Relaxed crystal structures

Sr3Zr2Ti(BO3)6 (P-1), relaxed in r2SCAN:
{"group": "P-1", "cell": {"a": 8.665, "b": 8.667, "c": 6.21, "alpha": 103.45, "beta": 62.28, "gamma": 120}, "sites": [["Sr", "1f", 0.5, 0, 0.5], ["Sr", "2i", 0.8421, 0.6683, 0.4998], ["Ti", "1a", 0, 0, 0], ["Zr", "2i", 0.334, 0.666, 0.0019], ["B", "2i", 0.9279, 0.3245, 0.2117], ["B", "2i", 0.2525, 0.0004, 0.2183], ["B", "2i", 0.6041, 0.6745, 0.2162], ["O", "2i", 0.9898, 0.2054, 0.2076], ["O", "2i", 0.7232, 0.8547, 0.2104], ["O", "2i", 0.0745, 0.9416, 0.2142], ["O", "2i", 0.3054, 0.8788, 0.2331], ["O", "2i", 0.0433, 0.5036, 0.2277], ["O", "2i", 0.4192, 0.6132, 0.2301], ["O", "2i", 0.6622, 0.5546, 0.2211], ["O", "2i", 0.3734, 0.1795, 0.2231], ["O", "2i", 0.7473, 0.2664, 0.2166]]}

Sr2ZrTi(BO3)4 (P-1), relaxed in r2SCAN:
{"group": "P-1", "cell": {"a": 9.968, "b": 4.977, "c": 6.177, "alpha": 89.97, "beta": 66.33, "gamma": 119.94}, "sites": [["Sr", "1h", 0.5, 0.5, 0.5], ["Sr", "1g", 0, 0.5, 0.5], ["Ti", "1a", 0, 0, 0], ["Zr", "1d", 0.5, 0, 0], ["B", "2i", 0.7705, 0.2708, 0.2078], ["B", "2i", 0.254, 0.254, 0.218], ["O", "2i", 0.8887, 0.2034, 0.2072], ["O", "2i", 0.7994, 0.5718, 0.2114], ["O", "2i", 0.1059, 0.0164, 0.2121], ["O", "2i", 0.3703, 0.1903, 0.2304], ["O", "2i", 0.2843, 0.553, 0.2254], ["O", "2i", 0.6138, 0.0279, 0.2253]]}

Sr3Ti2Ge(BO3)6 (P-1), relaxed in r2SCAN:
{"group": "P-1", "cell": {"a": 8.435, "b": 8.432, "c": 6.096, "alpha": 103.29, "beta": 62.59, "gamma": 119.99}, "sites": [["Sr", "1f", 0.5, 0, 0.5], ["Sr", "2i", 0.8353, 0.6628, 0.4997], ["Ge", "1a", 0, 0, 0], ["Ti", "2i", 0.3328, 0.6674, 0.0047], ["B", "2i", 0.9341, 0.3268, 0.1975], ["B", "2i", 0.2599, 0.0001, 0.2009], ["B", "2i", 0.6069, 0.6732, 0.1998], ["O", "2i", 0.9934, 0.2036, 0.204], ["O", "2i", 0.7279, 0.8579, 0.2055], ["O", "2i", 0.0734, 0.9384, 0.2065], ["O", "2i", 0.3118, 0.8742, 0.2191], ["O", "2i", 0.054, 0.5101, 0.2169], ["O", "2i", 0.417, 0.6161, 0.219], ["O", "2i", 0.6602, 0.5455, 0.2057], ["O", "2i", 0.3853, 0.1834, 0.2067], ["O", "2i", 0.749, 0.2711, 0.2039]]}

Sr3Ti2Si(BO3)6 (P-1), relaxed in r2SCAN:
{"group": "P-1", "cell": {"a": 8.377, "b": 8.371, "c": 6.053, "alpha": 103.22, "beta": 62.63, "gamma": 119.99}, "sites": [["Sr", "1f", 0.5, 0, 0.5], ["Sr", "2i", 0.8413, 0.663, 0.5], ["Si", "1a", 0, 0, 0], ["Ti", "2i", 0.3329, 0.6669, 0.0064], ["B", "2i", 0.9352, 0.3205, 0.1927], ["B", "2i", 0.2543, 0, 0.2006], ["B", "2i", 0.6138, 0.679, 0.1983], ["O", "2i", 0.9943, 0.1945, 0.1911], ["O", "2i", 0.7397, 0.8641, 0.1946], ["O", "2i", 0.0704, 0.9419, 0.1983], ["O", "2i", 0.3008, 0.8711, 0.2277], ["O", "2i", 0.0546, 0.5038, 0.2216], ["O", "2i", 0.4206, 0.6227, 0.225], ["O", "2i", 0.6642, 0.5478, 0.2046], ["O", "2i", 0.3843, 0.1838, 0.2064], ["O", "2i", 0.7498, 0.2685, 0.1994]]}

Sr2ZrTi(BO3)4 (P-1), relaxed in r2SCAN:
{"group": "P-1", "cell": {"a": 8.629, "b": 9.954, "c": 6.177, "alpha": 90.07, "beta": 62.25, "gamma": 90.04}, "sites": [["Sr", "2i", 0.7502, 0.117, 0.4965], ["Sr", "2i", 0.7608, 0.6309, 0.501], ["Ti", "2i", 0.2547, 0.1214, -0.0093], ["Zr", "2i", 0.2502, 0.6235, 0.0049], ["B", "2i", 0.0163, 0.3649, 0.2074], ["B", "2i", 0.5083, 0.1242, 0.2061], ["B", "2i", 0.0083, 0.8793, 0.2157], ["B", "2i", 0.516, 0.6307, 0.2225], ["O", "2i", 0.1417, 0.2764, 0.1965], ["O", "2i", 0.0509, 0.0127, 0.2053], ["O", "2i", 0.3588, 0.0785, 0.2045], ["O", "2i", 0.6264, 0.0346, 0.2149], ["O", "2i", 0.5431, 0.767, 0.2215], ["O", "2i", 0.8509, 0.8427, 0.2261], ["O", "2i", 0.1124, 0.7826, 0.2411], ["O", "2i", 0.0397, 0.4999, 0.2289], ["O", "2i", 0.3628, 0.5832, 0.233], ["O", "2i", 0.6368, 0.5415, 0.2236], ["O", "2i", 0.5342, 0.2595, 0.2177], ["O", "2i", 0.8655, 0.3192, 0.2113]]}

Sr2ZrTi(BO3)4 (R-3), relaxed in r2SCAN:
{"group": "R-3", "cell": {"a": 4.978, "c": 32.813}, "sites": [["Sr", "6c", 0, 0, 0.2533], ["Ti", "3a", 0, 0, 0], ["Zr", "3b", 0, 0, 0.5], ["B", "6c", 0, 0, 0.3669], ["B", "6c", 0, 0, 0.871], ["O", "18f", 0.1055, -0.2543, 0.0348], ["O", "18f", 0.0843, -0.286, 0.5383]]}
